Relaxed surfaces of AgS2 (Pa-3)

Miller indices refer to the conventional cell with roughly a = 6.2 Å. A slab's termination, or an adsorbate's site, needn't be the most stable one. Unless it was free, the lattice is the bulk crystal's, which may come from another functional.

A (100) slab with O added as an adsorbate (8 Ag, 1 O and 16 S atoms), relaxed in r2SCAN with the first 12 atoms held:
25
Lattice="6.1964 0 0 0 6.1964 0 0 0 24.8542" pbc="T T F"
S 2.473 2.392 5.945
S 0.625 5.49 5.945
Ag 0.051 3.04 6.616
Ag 3.047 6.138 6.616
S 5.607 0.518 7.002
S 3.687 3.616 7.002
S 2.491 0.677 9.123
S 0.607 3.776 9.123
Ag 6.163 0.072 9.597
Ag 3.132 3.171 9.597
S 5.627 2.595 10.241
S 3.668 5.693 10.241
S 2.519 2.592 12.147
S 0.576 5.723 12.148
Ag 0.009 3.198 12.734
Ag 3.085 0.072 12.774
S 5.594 0.693 13.285
S 3.686 3.781 13.272
S 0.497 3.747 15.281
S 2.512 0.587 15.4
Ag 0.001 0.08 15.738
Ag 3.068 3.161 15.769
S 5.506 2.54 16.374
S 3.136 5.521 16.874
O 4.537 5.862 17.308

A (100) slab with O added as an adsorbate (8 Ag, 1 O and 16 S atoms), relaxed in r2SCAN with the first 12 atoms held:
25
Lattice="6.1964 0 0 0 6.1964 0 0 0 24.8542" pbc="T T F"
S 2.473 2.392 5.945
S 0.625 5.49 5.945
Ag 0.051 3.04 6.616
Ag 3.047 6.138 6.616
S 5.607 0.518 7.002
S 3.687 3.616 7.002
S 2.491 0.677 9.123
S 0.607 3.776 9.123
Ag 6.163 0.072 9.597
Ag 3.132 3.171 9.597
S 5.627 2.595 10.241
S 3.668 5.693 10.241
S 2.518 2.593 12.139
S 0.56 5.694 12.116
Ag 3.063 0.056 12.788
Ag 0.037 3.187 12.776
S 5.581 0.688 13.226
S 3.705 3.748 13.276
S 2.39 0.58 15.386
S 0.487 3.696 15.409
Ag 6.054 0.049 15.765
Ag 3.019 3.073 15.781
S 5.456 2.463 16.462
S 3.644 5.547 16.467
O 3.484 5.761 17.916

A (100) slab with OH added as an adsorbate (8 Ag, 1 H, 1 O and 16 S atoms), relaxed in r2SCAN with the first 12 atoms held:
26
Lattice="6.1964 0 0 0 6.1964 0 0 0 24.8542" pbc="T T F"
S 2.473 2.392 5.945
S 0.625 5.49 5.945
Ag 0.051 3.04 6.616
Ag 3.047 6.138 6.616
S 5.607 0.518 7.002
S 3.687 3.616 7.002
S 2.491 0.677 9.123
S 0.607 3.776 9.123
Ag 6.163 0.072 9.597
Ag 3.132 3.171 9.597
S 5.627 2.595 10.241
S 3.668 5.693 10.241
S 2.487 2.622 12.169
S 0.534 5.725 12.16
Ag 3.025 0.114 12.756
Ag 6.181 3.203 12.773
S 5.531 0.704 13.276
S 3.654 3.822 13.296
S 0.483 3.685 15.357
Ag 3.031 3.046 15.724
Ag 6.032 0.007 15.771
S 2.315 0.614 15.801
S 5.449 2.47 16.418
S 3.627 5.534 16.612
O 3.522 5.678 18.265
H 4.02 0.269 18.527

A (100) slab with OH added as an adsorbate (8 Ag, 1 H, 1 O and 16 S atoms), relaxed in r2SCAN with the first 12 atoms held:
26
Lattice="6.1964 0 0 0 6.1964 0 0 0 24.8542" pbc="T T F"
S 2.473 2.392 5.945
S 0.625 5.49 5.945
Ag 0.051 3.04 6.616
Ag 3.047 6.138 6.616
S 5.607 0.518 7.002
S 3.687 3.616 7.002
S 2.491 0.677 9.123
S 0.607 3.776 9.123
Ag 6.163 0.072 9.597
Ag 3.132 3.171 9.597
S 5.627 2.595 10.241
S 3.668 5.693 10.241
S 2.519 2.618 12.129
S 0.581 5.668 12.159
Ag 3.103 0.099 12.731
Ag 0.026 3.135 12.789
S 3.711 3.796 13.238
S 5.624 0.655 13.305
S 2.633 0.721 15.245
S 0.41 3.685 15.463
Ag 3.033 3.355 15.651
Ag 0.144 0.041 15.76
S 3.83 5.77 16.432
S 0.161 2.414 17.025
H 4.395 1.532 17.287
O 4.751 2.438 17.469

A (100) slab (8 Ag and 16 S atoms), relaxed in r2SCAN with the first 12 atoms held:
24
Lattice="6.1964 0 0 0 6.1964 0 0 0 24.8542" pbc="T T F"
S 2.473 2.392 5.945
S 0.625 5.49 5.945
Ag 0.051 3.04 6.616
Ag 3.047 6.138 6.616
S 5.607 0.518 7.002
S 3.687 3.616 7.002
S 2.491 0.677 9.123
S 0.607 3.776 9.123
Ag 6.163 0.072 9.597
Ag 3.132 3.171 9.597
S 5.627 2.595 10.241
S 3.668 5.693 10.241
S 2.525 2.597 12.114
S 0.563 5.693 12.117
Ag 3.058 0.071 12.765
Ag 0.025 3.166 12.757
S 5.586 0.669 13.243
S 3.697 3.771 13.239
S 0.577 3.62 15.342
S 2.498 0.524 15.35
Ag 3.141 3.049 15.745
Ag 6.131 6.148 15.751
S 5.567 2.404 16.414
S 3.703 5.504 16.426
